Relaxed surfaces of ZnBeO2 (Pna21)

Miller indices refer to the conventional cell with roughly a = 4.9 Å, b = 6.1 Å, c = 4.8 Å. A slab's termination, or an adsorbate's site, needn't be the most stable one. Unless it was free, the lattice is the bulk crystal's, which may come from another functional.

A (010) slab with H added as an adsorbate (16 Be, 1 H, 32 O and 16 Zn atoms, net moment 1 μB), relaxed in r2SCAN with the first 32 atoms held:
65
Lattice="4.7818 5.0454 0 -4.7818 5.0454 0 0 0 24.7189" pbc="T T F"
O -0.448 4.482 5.754
O -0.448 9.528 5.754
Zn -2.305 4.426 6.009
Zn 2.477 4.426 6.009
O 1.573 2.778 6.092
O 1.573 7.824 6.092
Be 0.088 3.105 6.175
Be 0.088 8.151 6.175
O -0.783 2.272 7.197
O -0.783 7.317 7.197
Zn -0.007 0.492 7.323
Zn -0.007 5.537 7.323
Be -2.43 7.181 7.346
Be 2.352 7.181 7.346
O -2.832 5.583 7.532
O 1.95 5.583 7.532
O -2.841 3.064 8.712
O 1.941 3.064 8.712
Zn -0.033 2.98 8.915
Be -2.4 4.679 8.87
Be 2.381 4.679 8.87
Zn -0.033 8.026 8.915
O -0.76 4.793 9.028
O 4.022 4.793 9.028
O -3.156 5.296 10.184
O 1.626 5.296 10.184
Be -0.014 0.352 10.351
Be -0.014 5.397 10.351
Zn -2.422 7.105 10.357
Zn 2.36 7.105 10.357
O -0.449 1.956 10.543
O -0.449 7.002 10.543
O -0.451 4.479 11.67
O -0.45 9.525 11.678
Be -0.011 2.877 11.862
Zn -2.424 4.593 11.869
Zn 2.359 4.578 11.867
Be -0.013 7.921 11.859
O 1.626 2.771 12.039
O 1.623 7.826 12.03
O -0.767 2.284 13.188
O -0.757 7.303 13.186
Zn -0.029 0.477 13.295
Zn -0.02 5.496 13.289
Be 2.375 7.217 13.343
Be -2.405 7.204 13.386
O -2.843 5.594 13.51
O 1.948 5.599 13.509
O -2.86 3.085 14.682
O 1.979 3.067 14.693
Zn -0.04 8.08 14.829
Zn 0.042 3.024 14.862
Be 2.361 4.639 14.876
Be -2.43 4.725 14.902
O -0.772 4.808 15.018
O 4.007 4.801 15.022
Be 0.112 0.584 16.031
Be 0.11 5.55 16.04
O -3.192 5.329 16.148
O 1.589 5.325 16.128
Zn 2.524 6.96 16.132
O -0.425 1.972 16.438
O -0.466 6.961 16.484
Zn -2.663 7.154 16.695
H -0.17 7.381 17.301

A (010) slab with H added as an adsorbate (16 Be, 1 H, 32 O and 16 Zn atoms, net moment 1 μB), relaxed in r2SCAN with the first 32 atoms held:
65
Lattice="4.7818 5.0454 0 -4.7818 5.0454 0 0 0 24.7189" pbc="T T F"
O -0.448 4.482 5.754
O -0.448 9.528 5.754
Zn -2.305 4.426 6.009
Zn 2.477 4.426 6.009
O 1.573 2.778 6.092
O 1.573 7.824 6.092
Be 0.088 3.105 6.175
Be 0.088 8.151 6.175
O -0.783 2.272 7.197
O -0.783 7.317 7.197
Zn -0.007 0.492 7.323
Zn -0.007 5.537 7.323
Be -2.43 7.181 7.346
Be 2.352 7.181 7.346
O -2.832 5.583 7.532
O 1.95 5.583 7.532
O -2.841 3.064 8.712
O 1.941 3.064 8.712
Zn -0.033 2.98 8.915
Be -2.4 4.679 8.87
Be 2.381 4.679 8.87
Zn -0.033 8.026 8.915
O -0.76 4.793 9.028
O 4.022 4.793 9.028
O -3.156 5.296 10.184
O 1.626 5.296 10.184
Be -0.014 0.352 10.351
Be -0.014 5.397 10.351
Zn -2.422 7.105 10.357
Zn 2.36 7.105 10.357
O -0.449 1.956 10.543
O -0.449 7.002 10.543
O -0.451 4.478 11.673
O -0.454 9.527 11.679
Be -0.012 2.87 11.858
Zn -2.426 4.567 11.855
Zn 2.355 4.601 11.876
Be -0.012 7.922 11.874
O 1.629 2.788 12.024
O 1.625 7.805 12.045
O -0.763 2.249 13.167
O -0.752 7.333 13.204
Zn -0.037 0.441 13.318
Zn -0.039 5.524 13.281
Be -2.393 7.219 13.335
Be 2.383 7.206 13.394
O -2.842 5.605 13.48
O 1.928 5.589 13.556
O -2.806 3.092 14.688
O 1.941 3.075 14.652
Zn -0.028 2.994 14.838
Be -2.44 4.685 14.818
Be 2.38 4.651 14.847
Zn 0.046 8.046 14.945
O -0.777 4.798 14.992
O 3.984 4.775 15.046
Be 0.067 0.601 16.033
O -3.219 5.295 16.092
Be 0.011 5.624 16.05
O 1.497 5.13 16.211
Zn -2.375 6.977 16.192
O -0.405 1.994 16.438
O -0.511 6.98 16.471
Zn -2.212 2.677 16.698
H 1.966 5.429 16.998

A (010) slab with H added as an adsorbate (16 Be, 1 H, 32 O and 16 Zn atoms, net moment 1 μB), relaxed in r2SCAN with the first 32 atoms held:
65
Lattice="4.7818 5.0454 0 -4.7818 5.0454 0 0 0 24.7189" pbc="T T F"
O -0.448 4.482 5.754
O -0.448 9.528 5.754
Zn -2.305 4.426 6.009
Zn 2.477 4.426 6.009
O 1.573 2.778 6.092
O 1.573 7.824 6.092
Be 0.088 3.105 6.175
Be 0.088 8.151 6.175
O -0.783 2.272 7.197
O -0.783 7.317 7.197
Zn -0.007 0.492 7.323
Zn -0.007 5.537 7.323
Be -2.43 7.181 7.346
Be 2.352 7.181 7.346
O -2.832 5.583 7.532
O 1.95 5.583 7.532
O -2.841 3.064 8.712
O 1.941 3.064 8.712
Zn -0.033 2.98 8.915
Be -2.4 4.679 8.87
Be 2.381 4.679 8.87
Zn -0.033 8.026 8.915
O -0.76 4.793 9.028
O 4.022 4.793 9.028
O -3.156 5.296 10.184
O 1.626 5.296 10.184
Be -0.014 0.352 10.351
Be -0.014 5.397 10.351
Zn -2.422 7.105 10.357
Zn 2.36 7.105 10.357
O -0.449 1.956 10.543
O -0.449 7.002 10.543
O -0.456 4.483 11.681
O -0.446 9.522 11.672
Be -0.014 2.873 11.865
Zn -2.43 4.589 11.872
Zn 2.362 4.579 11.856
Be -0.012 7.919 11.869
O 1.627 2.771 12.036
O 1.626 7.823 12.027
O -0.758 2.257 13.173
O -0.763 7.32 13.2
Zn -0.054 0.444 13.3
Zn -0.008 5.516 13.298
Be -2.403 7.23 13.364
Be 2.383 7.204 13.359
O 1.957 5.591 13.491
O -2.856 5.608 13.553
O -2.807 3.077 14.65
O 1.907 3.102 14.682
Be -2.367 4.613 14.769
Zn -0.075 2.996 14.883
Be 2.344 4.732 14.889
Zn 0.044 8 14.926
O 4.013 4.748 15.021
O -0.768 4.802 15.012
Be 0.016 0.538 16.038
O 1.599 5.415 16.118
Be 0.095 5.655 16.055
O -3.187 5.211 16.201
Zn -2.411 7.088 16.227
O -0.327 1.925 16.461
O -0.566 6.984 16.474
Zn 2.448 7.124 16.639
H -2.947 4.542 16.892

A (010) slab (16 Be, 32 O and 16 Zn atoms), relaxed in r2SCAN with the first 32 atoms held:
64
Lattice="4.7818 5.0454 0 -4.7818 5.0454 0 0 0 24.7189" pbc="T T F"
O -0.448 4.482 5.754
O -0.448 9.528 5.754
Zn -2.305 4.426 6.009
Zn 2.477 4.426 6.009
O 1.573 2.778 6.092
O 1.573 7.824 6.092
Be 0.088 3.105 6.175
Be 0.088 8.151 6.175
O -0.783 2.272 7.197
O -0.783 7.317 7.197
Zn -0.007 0.492 7.323
Zn -0.007 5.537 7.323
Be -2.43 7.181 7.346
Be 2.352 7.181 7.346
O -2.832 5.583 7.532
O 1.95 5.583 7.532
O -2.841 3.064 8.712
O 1.941 3.064 8.712
Zn -0.033 2.98 8.915
Be -2.4 4.679 8.87
Be 2.381 4.679 8.87
Zn -0.033 8.026 8.915
O -0.76 4.793 9.028
O 4.022 4.793 9.028
O -3.156 5.296 10.184
O 1.626 5.296 10.184
Be -0.014 0.352 10.351
Be -0.014 5.397 10.351
Zn -2.422 7.105 10.357
Zn 2.36 7.105 10.357
O -0.449 1.956 10.543
O -0.449 7.002 10.543
O -0.45 4.48 11.675
O -0.449 9.525 11.675
Be -0.014 2.875 11.867
Zn -2.422 4.584 11.863
Zn 2.36 4.583 11.862
Be -0.014 7.921 11.867
O 1.626 2.775 12.034
O 1.626 7.82 12.034
O -0.76 2.271 13.189
O -0.76 7.316 13.19
Zn -0.034 0.458 13.304
Zn -0.034 5.505 13.304
Be -2.401 7.204 13.348
Be 2.381 7.204 13.348
O -2.841 5.589 13.507
O 1.941 5.588 13.506
O -2.833 3.062 14.685
O 1.949 3.062 14.685
Zn -0.007 3.016 14.894
Be -2.43 4.66 14.872
Be 2.351 4.661 14.872
Zn -0.008 8.06 14.896
O -0.783 4.795 15.02
O 3.998 4.795 15.021
Be 0.088 0.583 16.044
Be 0.086 5.629 16.044
O -3.209 5.301 16.127
O 1.572 5.302 16.125
Zn 2.477 6.949 16.207
Zn -2.308 6.951 16.209
O -0.447 1.962 16.463
O -0.45 7.006 16.464
